Relaxed structures: Fm-3m K2Te(110) on P42/ncm AuBr(001)

3 cells of K2Te(110) on 8 of AuBr(001), with [001] along [100]; the film is strained by +2.9% and −3.0% in the plane and +0.1% along its normal. The learned potential PET-MAD placed the film on the substrate, for up to three pairs of terminations. DFT then relaxed up to 6 Å on each side of the interface, with the rest of the substrate held and the rest of the film rigid, and the same atoms of each slab alone.

The interface (48 Au, 48 Br, 42 K and 21 Te atoms), relaxed in r2SCAN+rVV10:
159
Lattice="8.3673 0 0 0 16.7346 0 0 0 50.4" pbc="T T F"
Br 0.002 2.089 6.941
Br 4.186 2.089 6.941
Br 0.002 6.273 6.941
Br 4.186 6.273 6.941
Br 0.002 10.457 6.941
Br 4.186 10.457 6.941
Br 0.002 14.64 6.941
Br 4.186 14.64 6.941
Au 1.048 1.041 8.933
Au 5.231 1.041 8.933
Au 3.141 3.131 8.936
Au 7.325 3.131 8.936
Au 1.048 5.225 8.933
Au 5.231 5.225 8.933
Au 3.141 7.314 8.936
Au 7.325 7.314 8.936
Au 1.048 9.409 8.933
Au 5.231 9.409 8.933
Au 3.141 11.498 8.936
Au 7.325 11.498 8.936
Au 1.048 13.592 8.933
Au 5.231 13.592 8.933
Au 3.141 15.682 8.936
Au 7.325 15.682 8.936
Br 2.095 4.176 10.92
Br 6.278 4.176 10.92
Br 2.095 8.36 10.92
Br 6.278 8.36 10.92
Br 2.095 12.544 10.92
Br 6.278 12.544 10.92
Br 2.095 16.727 10.92
Br 6.278 16.727 10.92
Br 0 2.092 13.222
Br 4.184 2.092 13.222
Br 0 6.276 13.222
Br 4.184 6.276 13.222
Br 0 10.459 13.222
Br 4.184 10.459 13.222
Br 0 14.643 13.222
Br 4.184 14.643 13.222
Au 3.138 1.046 15.208
Au 7.321 1.046 15.208
Au 1.046 3.138 15.208
Au 5.23 3.138 15.208
Au 3.138 5.23 15.208
Au 7.321 5.23 15.208
Au 1.046 7.321 15.208
Au 5.23 7.321 15.208
Au 3.138 9.413 15.208
Au 7.321 9.413 15.208
Au 1.046 11.505 15.208
Au 5.23 11.505 15.208
Au 3.138 13.597 15.208
Au 7.321 13.597 15.208
Au 1.046 15.689 15.208
Au 5.23 15.689 15.208
Br 2.092 0 17.194
Br 6.276 0 17.194
Br 2.092 4.184 17.194
Br 6.276 4.184 17.194
Br 2.092 8.367 17.194
Br 6.276 8.367 17.194
Br 2.092 12.551 17.194
Br 6.276 12.551 17.194
Br 0.097 2.043 19.473
Br 4.078 2.155 19.497
Br 0.097 6.215 19.51
Br 4.101 6.317 19.475
Br 0.07 10.418 19.495
Br 4.144 10.485 19.486
Br 0.04 14.617 19.485
Br 4.095 14.699 19.504
Au 5.263 1.057 21.435
Au 7.267 3.171 21.383
Au 5.287 5.166 21.37
Au 7.291 7.296 21.447
Au 5.267 9.332 21.373
Au 7.322 11.484 21.413
Au 5.223 13.643 21.427
Au 7.26 15.793 21.361
Au 1.038 1.067 21.541
Au 3.135 7.289 21.528
Au 1.072 9.339 21.495
Au 3.116 11.51 21.478
Au 1.057 13.616 21.489
Au 3.109 15.78 21.518
Au 3.139 3.169 21.555
Au 1.047 5.171 21.554
Br 6.242 12.52 23.392
Br 6.287 4.195 23.502
Br 6.37 8.49 23.474
Br 2.074 12.545 23.516
Br 6.182 16.626 23.503
Br 2.102 4.175 23.621
Br 2.151 8.377 23.567
Br 2.019 16.732 23.596
K 4.219 1.628 26.033
K 8.267 1.607 26.01
K 4.27 7.147 26.091
K 8.31 7.132 26.116
K 4.239 12.744 26.233
K 8.28 12.765 26.221
Te 6.276 9.959 26.522
Te 6.266 4.375 26.648
Te 6.247 15.543 26.564
Te 2.073 1.593 28.98
Te 2.087 7.162 29.014
Te 2.077 12.748 29.064
K 0.04 4.368 29.225
K 4.12 4.367 29.224
K 0.011 9.937 29.186
K 4.157 9.936 29.182
K 0.011 15.565 29.193
K 4.134 15.565 29.198
K 0.008 1.588 31.997
K 4.149 1.59 31.997
Te 6.262 4.378 31.998
K 0.008 7.166 31.997
K 4.149 7.168 31.997
Te 6.262 9.956 31.998
K 0.008 12.744 31.997
K 4.149 12.746 31.997
Te 6.262 15.535 31.998
Te 2.079 1.589 34.876
K 4.192 4.377 34.876
K 8.332 4.379 34.875
Te 2.079 7.167 34.876
K 4.192 9.955 34.876
K 8.332 9.957 34.875
Te 2.079 12.745 34.876
K 4.192 15.533 34.876
K 8.332 15.535 34.875
K 0.008 1.588 37.754
K 4.149 1.59 37.753
Te 6.262 4.378 37.755
K 0.008 7.166 37.754
K 4.149 7.168 37.753
Te 6.262 9.956 37.755
K 0.008 12.744 37.754
K 4.149 12.746 37.753
Te 6.262 15.535 37.755
K 4.175 4.378 40.575
K 8.343 4.381 40.578
K 4.175 9.956 40.575
K 8.343 9.959 40.578
K 4.175 15.534 40.575
K 8.343 15.537 40.578
Te 2.073 1.592 40.698
Te 2.073 7.17 40.698
Te 2.073 12.749 40.698
Te 6.254 4.385 43.322
Te 6.254 9.963 43.322
Te 6.254 15.541 43.322
K 4.319 1.598 43.442
K 8.184 1.593 43.434
K 4.319 7.176 43.442
K 8.184 7.172 43.434
K 8.184 12.75 43.434
K 4.319 12.755 43.442

The strained slab of Fm-3m K2Te(110) alone (42 K and 21 Te atoms), relaxed in r2SCAN+rVV10:
63
Lattice="8.3673 0 0 0 16.7346 0 0 0 30.24" pbc="T T F"
K 4.318 1.593 6.554
K 8.183 1.588 6.562
K 4.318 7.171 6.554
K 8.183 7.166 6.562
K 4.318 12.749 6.554
K 8.183 12.744 6.562
Te 6.251 4.379 6.675
Te 6.251 9.957 6.675
Te 6.251 15.535 6.675
Te 2.071 1.587 9.299
Te 2.071 7.165 9.299
Te 2.071 12.743 9.299
K 4.173 4.372 9.421
K 8.342 4.375 9.418
K 4.173 9.951 9.421
K 8.342 9.954 9.418
K 4.173 15.529 9.421
K 8.342 15.532 9.418
K 0.006 1.582 12.241
K 4.147 1.584 12.24
Te 6.26 4.372 12.242
K 0.006 7.16 12.241
K 4.147 7.162 12.24
Te 6.26 9.95 12.242
K 0.006 12.738 12.241
K 4.147 12.74 12.24
Te 6.26 15.529 12.242
Te 2.077 1.583 15.12
K 4.19 4.371 15.12
K 8.33 4.373 15.119
Te 2.077 7.161 15.12
K 4.19 9.949 15.12
K 8.33 9.951 15.119
Te 2.077 12.739 15.12
K 4.19 15.527 15.12
K 8.33 15.529 15.119
K 0.006 1.582 17.998
K 4.147 1.584 17.997
Te 6.26 4.372 17.998
K 0.006 7.16 17.998
K 4.147 7.162 17.997
Te 6.26 9.95 17.998
K 0.006 12.738 17.998
K 4.147 12.74 17.997
Te 6.26 15.529 17.998
K 4.173 4.372 20.818
K 8.341 4.375 20.822
K 4.173 9.95 20.818
K 8.341 9.953 20.822
K 4.173 15.528 20.818
K 8.341 15.531 20.822
Te 2.071 1.586 20.942
Te 2.071 7.165 20.942
Te 2.071 12.743 20.942
Te 6.252 4.379 23.566
Te 6.252 9.957 23.566
Te 6.252 15.535 23.566
K 4.317 1.592 23.686
K 8.183 1.587 23.678
K 4.317 7.17 23.686
K 8.183 7.166 23.678
K 4.317 12.749 23.686
K 8.183 12.744 23.678
